Relaxed structures: Pm-3m SrTiO3(100) on P-3m1 CaZn2P2(10-11)

4 cells of SrTiO3(100) on 2 of CaZn2P2(10-11), with [010] along [1-210]; the film is strained by +2.6% and −2.3% in the plane and +0.1% along its normal. The learned potential PET-MAD placed the film on the substrate, for up to three pairs of terminations. DFT then relaxed up to 6 Å on each side of the interface, with the rest of the substrate held and the rest of the film rigid, and the same atoms of each slab alone.

The interface (16 Ca, 60 O, 32 P, 20 Sr, 20 Ti and 32 Zn atoms), relaxed in r2SCAN+rVV10:
180
Lattice="4.0037 0 0 0 15.2485 0 0 0 56" pbc="T T F"
Zn 2.001 0.919 6.858
Zn 4.003 8.544 6.858
P 4.003 2.108 7.021
P 2.001 9.732 7.021
Ca 1.998 4.2 7.295
Ca 3.999 11.824 7.295
P 3.999 6.285 7.441
P 1.997 13.909 7.441
Zn 1.999 7.332 8.309
Zn 4.001 14.956 8.309
Zn 0.001 2.478 9.432
Zn 2.002 10.103 9.432
P 2.001 3.659 10.147
P 4.002 11.283 10.147
Ca 4.002 5.782 10.375
Ca 2 13.406 10.375
P 4.001 0.269 10.626
P 1.999 7.893 10.626
Zn 2.002 1.433 11.292
Zn 0 9.057 11.292
Zn 2.002 4.094 12.529
Zn 0 11.719 12.529
P 0 5.247 13.238
P 2.002 12.872 13.238
Ca 2.002 7.364 13.454
Ca 0 14.988 13.454
P 2.002 1.857 13.671
P 0 9.481 13.671
Zn 0 3.01 14.38
Zn 2.002 10.634 14.38
Zn 0 5.671 15.617
Zn 2.002 13.295 15.617
P 2.002 6.824 16.326
P 0 14.449 16.326
Ca 2.002 1.317 16.543
Ca 0 8.941 16.543
P 0 3.433 16.759
P 2.002 11.058 16.759
Zn 2.002 4.587 17.468
Zn 0 12.211 17.468
Zn 2.002 7.248 18.705
Zn 0 14.872 18.705
P 2.002 0.777 19.414
P 0 8.401 19.414
Ca 0 2.894 19.631
Ca 2.002 10.518 19.631
P 2.002 5.01 19.847
P 0 12.635 19.847
Zn 0 6.163 20.556
Zn 2.002 13.788 20.556
Zn 2.002 1.201 21.793
Zn 0 8.825 21.793
P 0 2.354 22.502
P 2.002 9.978 22.502
Ca 2.002 4.471 22.719
Ca 0 12.095 22.719
P 0 6.587 22.935
P 2.002 14.211 22.935
Zn 0 0.116 23.644
Zn 2.002 7.74 23.644
Zn 3.986 2.787 24.89
Zn 2.019 10.357 24.889
P 1.963 3.949 25.596
P 0.036 11.533 25.568
Ca 3.952 6.077 25.838
Ca 2.049 13.663 25.788
P 0.053 0.525 26.017
P 1.951 8.135 26.015
Zn 2.068 1.686 26.685
Zn 3.947 9.204 26.678
Zn 1.907 4.482 27.943
Zn 0.027 12.098 27.861
P 3.834 5.565 28.782
P 2.115 13.147 28.761
Ca 0.091 0.007 28.954
P 2.06 2.12 29.032
P 3.842 9.698 29.006
Zn 1.856 10.883 29.298
Zn 0.066 3.334 29.494
Ca 1.622 7.531 29.873
O 3.544 15.126 31.246
O 3.621 7.502 31.376
Ti 3.451 5.561 31.541
O 1.635 5.681 31.536
O 3.599 3.626 31.562
O 1.623 9.323 31.625
Ti 3.466 9.464 31.616
Ti 3.222 1.702 31.697
O 3.49 11.357 31.714
Ti 3.209 13.246 31.665
O 1.486 1.714 31.939
O 1.462 13.255 31.853
Sr 1.381 3.679 33.507
O 3.573 5.619 33.477
Sr 1.452 7.485 33.525
O 3.591 9.325 33.527
Sr 1.391 11.321 33.516
O 3.474 1.672 33.583
O 3.441 13.374 33.561
Sr 1.329 15.106 33.615
O 3.545 3.688 35.446
O 3.535 11.307 35.426
O 1.507 1.793 35.525
Ti 3.369 1.773 35.514
O 1.543 5.591 35.469
Ti 3.401 5.588 35.482
O 3.558 7.487 35.494
O 1.544 9.395 35.489
Ti 3.403 9.396 35.489
O 1.5 13.196 35.518
Ti 3.366 13.22 35.508
O 3.528 15.12 35.574
O 3.465 1.776 37.441
Sr 1.463 3.682 37.441
O 3.465 5.588 37.441
Sr 1.463 7.494 37.441
O 3.465 9.4 37.441
Sr 1.463 11.306 37.441
O 3.465 13.212 37.441
Sr 1.463 15.119 37.441
O 1.463 1.776 39.395
Ti 3.465 1.776 39.395
O 3.465 3.682 39.395
O 1.463 5.588 39.395
Ti 3.465 5.588 39.395
O 3.465 7.494 39.395
O 1.463 9.4 39.395
Ti 3.465 9.4 39.395
O 3.465 11.306 39.395
O 1.463 13.212 39.395
Ti 3.465 13.212 39.395
O 3.465 15.119 39.395
O 3.465 1.776 41.348
Sr 1.463 3.682 41.348
O 3.465 5.588 41.348
Sr 1.463 7.494 41.348
O 3.465 9.4 41.348
Sr 1.463 11.306 41.348
O 3.465 13.212 41.348
Sr 1.463 15.119 41.348
O 1.463 1.776 43.302
Ti 3.465 1.776 43.302
O 3.465 3.682 43.302
O 1.463 5.588 43.302
Ti 3.465 5.588 43.302
O 3.465 7.494 43.302
O 1.463 9.4 43.302
Ti 3.465 9.4 43.302
O 3.465 11.306 43.302
O 1.463 13.212 43.302
Ti 3.465 13.212 43.302
O 3.465 15.119 43.302
O 3.461 1.776 45.236
Sr 1.47 3.682 45.195
O 3.461 5.588 45.236
Sr 1.47 7.494 45.195
O 3.461 9.4 45.236
Sr 1.47 11.306 45.195
O 3.461 13.212 45.236
Sr 1.47 15.118 45.195
O 1.455 1.776 47.208
Ti 3.483 1.778 47.247
O 3.455 3.682 47.193
O 1.455 5.588 47.208
Ti 3.483 5.591 47.247
O 3.455 7.494 47.193
O 1.455 9.4 47.208
Ti 3.483 9.403 47.247
O 3.455 11.306 47.193
O 1.455 13.213 47.208
Ti 3.483 13.215 47.247
O 3.455 15.118 47.193
Sr 1.479 3.686 48.935
Sr 1.479 7.498 48.935
Sr 1.479 11.31 48.935
Sr 1.479 15.122 48.935
O 3.457 1.774 49.146
O 3.457 5.586 49.146
O 3.457 9.399 49.146
O 3.457 13.211 49.146

The strained slab of Pm-3m SrTiO3(100) alone (60 O, 20 Sr and 20 Ti atoms), relaxed in r2SCAN+rVV10:
100
Lattice="4.0037 0 0 0 15.2485 0 0 0 30.72" pbc="T T F"
O 3.543 15.113 6.549
O 3.543 3.677 6.551
O 3.542 7.489 6.553
O 3.543 11.302 6.551
O 1.548 1.771 6.722
Ti 3.345 1.772 6.723
O 1.548 5.583 6.721
Ti 3.345 5.584 6.723
O 1.548 9.396 6.721
Ti 3.345 9.397 6.723
O 1.548 13.208 6.722
Ti 3.345 13.209 6.723
Sr 1.378 3.678 8.471
Sr 1.379 7.49 8.468
Sr 1.378 11.303 8.471
Sr 1.378 15.114 8.473
O 3.5 1.77 8.568
O 3.499 5.582 8.568
O 3.499 9.397 8.568
O 3.5 13.208 8.568
O 1.517 1.771 10.53
Ti 3.366 1.772 10.537
O 3.542 3.677 10.523
O 1.517 5.583 10.53
Ti 3.365 5.584 10.537
O 3.542 7.49 10.522
O 1.517 9.396 10.53
Ti 3.365 9.396 10.537
O 3.542 11.302 10.523
O 1.517 13.208 10.53
Ti 3.365 13.208 10.537
O 3.542 15.114 10.523
O 3.45 1.771 12.471
Sr 1.449 3.678 12.471
O 3.45 5.583 12.471
Sr 1.449 7.49 12.471
O 3.45 9.396 12.471
Sr 1.449 11.302 12.471
O 3.45 13.208 12.471
Sr 1.449 15.114 12.471
O 1.449 1.771 14.425
Ti 3.45 1.771 14.425
O 3.45 3.678 14.425
O 1.449 5.583 14.425
Ti 3.45 5.583 14.425
O 3.45 7.49 14.425
O 1.449 9.396 14.425
Ti 3.45 9.396 14.425
O 3.45 11.302 14.425
O 1.449 13.208 14.425
Ti 3.45 13.208 14.425
O 3.45 15.114 14.425
O 3.45 1.771 16.379
Sr 1.449 3.678 16.379
O 3.45 5.583 16.379
Sr 1.449 7.49 16.379
O 3.45 9.396 16.379
Sr 1.449 11.302 16.379
O 3.45 13.208 16.379
Sr 1.449 15.114 16.379
O 1.449 1.771 18.332
Ti 3.45 1.771 18.332
O 3.45 3.678 18.332
O 1.449 5.583 18.332
Ti 3.45 5.583 18.332
O 3.45 7.49 18.332
O 1.449 9.396 18.332
Ti 3.45 9.396 18.332
O 3.45 11.302 18.332
O 1.449 13.208 18.332
Ti 3.45 13.208 18.332
O 3.45 15.114 18.332
Sr 1.455 3.677 20.225
Sr 1.455 7.489 20.225
Sr 1.455 11.301 20.225
Sr 1.455 15.114 20.225
O 3.447 1.771 20.266
O 3.447 5.583 20.266
O 3.447 9.395 20.266
O 3.447 13.208 20.266
O 1.44 1.772 22.238
O 3.441 3.677 22.223
O 1.44 5.584 22.238
O 3.441 7.489 22.223
O 1.44 9.396 22.238
O 3.441 11.301 22.223
O 1.44 13.208 22.238
O 3.441 15.113 22.223
Ti 3.469 1.774 22.277
Ti 3.469 5.586 22.277
Ti 3.469 9.398 22.277
Ti 3.469 13.21 22.277
Sr 1.464 3.681 23.965
Sr 1.464 7.493 23.965
Sr 1.464 11.305 23.965
Sr 1.464 15.117 23.965
O 3.442 1.77 24.176
O 3.442 5.582 24.176
O 3.442 9.394 24.176
O 3.442 13.206 24.176

The interface (16 Ca, 60 O, 32 P, 20 Sr, 20 Ti and 32 Zn atoms), relaxed in r2SCAN+rVV10:
180
Lattice="4.0037 0 0 0 15.2485 0 0 0 56" pbc="T T F"
Zn 2.001 0.919 6.816
Zn 4.003 8.544 6.816
P 4.003 2.108 6.979
P 2.001 9.732 6.979
Ca 1.998 4.2 7.254
Ca 3.999 11.824 7.254
P 3.999 6.285 7.399
P 1.997 13.909 7.399
Zn 1.999 7.332 8.267
Zn 4.001 14.956 8.267
Zn 0.001 2.478 9.391
Zn 2.002 10.103 9.391
P 2.001 3.659 10.106
P 4.002 11.283 10.106
Ca 4.002 5.782 10.333
Ca 2 13.406 10.333
P 4.001 0.269 10.585
P 1.999 7.893 10.585
Zn 2.002 1.433 11.251
Zn 0 9.057 11.251
Zn 2.002 4.094 12.488
Zn 0 11.719 12.488
P 0 5.247 13.196
P 2.002 12.872 13.196
Ca 2.002 7.364 13.413
Ca 0 14.988 13.413
P 2.002 1.857 13.63
P 0 9.481 13.63
Zn 0 3.01 14.339
Zn 2.002 10.634 14.339
Zn 0 5.671 15.575
Zn 2.002 13.295 15.575
P 2.002 6.824 16.284
P 0 14.449 16.284
Ca 2.002 1.317 16.501
Ca 0 8.941 16.501
P 0 3.433 16.718
P 2.002 11.058 16.718
Zn 2.002 4.587 17.427
Zn 0 12.211 17.427
Zn 2.002 7.248 18.663
Zn 0 14.872 18.663
P 2.002 0.777 19.372
P 0 8.401 19.372
Ca 0 2.894 19.589
Ca 2.002 10.518 19.589
P 2.002 5.01 19.806
P 0 12.635 19.806
Zn 0 6.163 20.515
Zn 2.002 13.788 20.515
Zn 2.002 1.201 21.751
Zn 0 8.825 21.751
P 0 2.354 22.46
P 2.002 9.978 22.46
Ca 2.002 4.471 22.677
Ca 0 12.095 22.677
P 0 6.587 22.894
P 2.002 14.211 22.894
Zn 0 0.116 23.603
Zn 2.002 7.74 23.603
Zn 0.003 2.77 24.836
Zn 1.999 10.394 24.836
P 1.982 3.94 25.511
P 0.02 11.563 25.512
Ca 3.949 6.064 25.767
Ca 2.056 13.688 25.766
P 0.108 0.532 25.997
P 1.894 8.157 25.998
Zn 2.134 1.693 26.637
Zn 3.872 9.318 26.643
Zn 1.999 4.471 27.824
Zn 0.002 12.094 27.824
P 3.914 5.531 28.698
P 2.091 13.156 28.692
Ca 0.367 0.057 29.037
P 2.362 2.162 28.969
Ca 1.636 7.682 29.034
P 3.646 9.786 28.977
Zn 0.416 3.35 29.599
Zn 1.586 10.977 29.598
O 1.232 7.474 31.542
O 0.786 15.108 31.536
O 0.829 3.571 31.606
O 1.2 11.195 31.611
Sr 2.966 5.467 31.711
Sr 2.959 13.111 31.716
Sr 2.822 1.694 31.857
Sr 3.119 9.319 31.866
Ti 0.868 3.6 33.543
O 1.039 5.501 33.5
Ti 1.026 7.397 33.471
O 3.108 7.388 33.529
Ti 1.004 11.229 33.54
O 1.037 13.141 33.495
Ti 0.857 15.028 33.476
O 2.952 15.02 33.543
O 0.977 1.69 33.599
O 2.96 3.605 33.58
O 1.084 9.315 33.59
O 3.102 11.236 33.571
Sr 2.946 1.677 35.536
O 0.958 3.624 35.497
Sr 2.979 5.52 35.526
O 1.061 7.394 35.488
Sr 3.008 9.3 35.532
O 1.062 11.249 35.493
Sr 2.972 13.147 35.528
O 0.952 15.017 35.492
O 0.994 1.695 37.434
Ti 0.994 3.601 37.434
O 2.996 3.601 37.434
O 0.994 5.507 37.434
Ti 0.994 7.413 37.434
O 2.996 7.413 37.434
O 0.994 9.319 37.434
Ti 0.994 11.225 37.434
O 2.996 11.225 37.434
O 0.994 13.131 37.434
Ti 0.994 15.037 37.434
O 2.996 15.037 37.434
Sr 2.996 1.695 39.388
O 0.994 3.601 39.388
Sr 2.996 5.507 39.388
O 0.994 7.413 39.388
Sr 2.996 9.319 39.388
O 0.994 11.225 39.388
Sr 2.996 13.131 39.388
O 0.994 15.037 39.388
O 0.994 1.695 41.342
Ti 0.994 3.601 41.342
O 2.996 3.601 41.342
O 0.994 5.507 41.342
Ti 0.994 7.413 41.342
O 2.996 7.413 41.342
O 0.994 9.319 41.342
Ti 0.994 11.225 41.342
O 2.996 11.225 41.342
O 0.994 13.131 41.342
Ti 0.994 15.037 41.342
O 2.996 15.037 41.342
Sr 2.996 1.695 43.296
O 0.994 3.601 43.296
Sr 2.996 5.507 43.296
O 0.994 7.413 43.296
Sr 2.996 9.319 43.296
O 0.994 11.225 43.296
Sr 2.996 13.131 43.296
O 0.994 15.037 43.296
O 1.089 1.693 45.242
Ti 0.907 3.602 45.224
O 3.068 3.6 45.237
O 1.089 5.505 45.242
Ti 0.907 7.414 45.224
O 3.068 7.412 45.237
O 1.089 9.317 45.242
Ti 0.907 11.226 45.224
O 3.068 11.224 45.237
O 1.089 13.129 45.242
Ti 0.907 15.039 45.224
O 3.068 15.036 45.237
O 1.043 3.6 47.191
O 1.043 7.412 47.191
O 1.043 11.224 47.191
O 1.043 15.036 47.191
Sr 2.926 1.696 47.285
Sr 2.926 5.508 47.285
Sr 2.926 9.32 47.285
Sr 2.926 13.132 47.285
Ti 0.888 3.604 49.036
O 3.095 3.601 49.046
Ti 0.888 7.416 49.036
O 3.095 7.413 49.046
Ti 0.888 11.228 49.036
O 3.095 11.225 49.046
Ti 0.888 15.04 49.036
O 3.095 15.037 49.046
O 1.086 1.693 49.219
O 1.086 5.505 49.219
O 1.086 9.317 49.219
O 1.086 13.129 49.219

The strained slab of Pm-3m SrTiO3(100) alone (60 O, 20 Sr and 20 Ti atoms), relaxed in r2SCAN+rVV10:
100
Lattice="4.0037 0 0 0 15.2485 0 0 0 30.72" pbc="T T F"
O 1.031 3.598 6.54
O 1.03 7.411 6.54
O 1.031 11.223 6.54
O 1.032 15.034 6.54
Sr 2.943 1.693 6.748
Sr 2.946 5.504 6.748
Sr 2.946 9.316 6.748
Sr 2.943 13.129 6.748
Ti 0.938 3.598 8.445
Ti 0.939 7.41 8.445
Ti 0.938 11.223 8.445
Ti 0.936 15.035 8.445
O 1.041 1.692 8.498
O 3.031 3.598 8.484
O 1.04 5.504 8.498
O 3.031 7.41 8.484
O 1.041 9.317 8.498
O 3.032 11.223 8.484
O 1.042 13.129 8.498
O 3.032 15.035 8.484
O 1.011 3.599 10.448
O 1.011 7.41 10.448
O 1.012 11.223 10.448
O 1.012 15.035 10.448
Sr 2.976 1.692 10.496
Sr 2.977 5.505 10.495
Sr 2.977 9.317 10.495
Sr 2.976 13.129 10.496
O 0.997 1.692 12.389
Ti 0.997 3.599 12.389
O 2.999 3.599 12.389
O 0.997 5.505 12.389
Ti 0.997 7.411 12.389
O 2.999 7.411 12.389
O 0.997 9.317 12.389
Ti 0.997 11.223 12.389
O 2.999 11.223 12.389
O 0.997 13.129 12.389
Ti 0.997 15.035 12.389
O 2.999 15.035 12.389
Sr 2.999 1.692 14.343
O 0.997 3.599 14.343
Sr 2.999 5.505 14.343
O 0.997 7.411 14.343
Sr 2.999 9.317 14.343
O 0.997 11.223 14.343
Sr 2.999 13.129 14.343
O 0.997 15.035 14.343
O 0.997 1.692 16.297
Ti 0.997 3.599 16.297
O 2.999 3.599 16.297
O 0.997 5.505 16.297
Ti 0.997 7.411 16.297
O 2.999 7.411 16.297
O 0.997 9.317 16.297
Ti 0.997 11.223 16.297
O 2.999 11.223 16.297
O 0.997 13.129 16.297
Ti 0.997 15.035 16.297
O 2.999 15.035 16.297
Sr 2.999 1.692 18.25
O 0.997 3.599 18.25
Sr 2.999 5.505 18.25
O 0.997 7.411 18.25
Sr 2.999 9.317 18.25
O 0.997 11.223 18.25
Sr 2.999 13.129 18.25
O 0.997 15.035 18.25
O 1.092 1.691 20.197
Ti 0.91 3.6 20.179
O 3.071 3.598 20.192
O 1.092 5.503 20.197
Ti 0.91 7.412 20.179
O 3.071 7.41 20.192
O 1.092 9.315 20.197
Ti 0.91 11.224 20.179
O 3.071 11.222 20.192
O 1.092 13.127 20.197
Ti 0.91 15.036 20.179
O 3.071 15.034 20.192
O 1.046 3.598 22.146
O 1.046 7.41 22.146
O 1.046 11.222 22.146
O 1.046 15.034 22.146
Sr 2.929 1.694 22.24
Sr 2.929 5.506 22.24
Sr 2.929 9.318 22.24
Sr 2.929 13.13 22.24
Ti 0.891 3.602 23.99
O 3.098 3.598 24.001
Ti 0.891 7.414 23.99
O 3.098 7.41 24.001
Ti 0.891 11.226 23.99
O 3.098 11.223 24.001
Ti 0.891 15.038 23.99
O 3.098 15.035 24.001
O 1.089 1.691 24.174
O 1.089 5.503 24.174
O 1.089 9.315 24.174
O 1.089 13.127 24.174
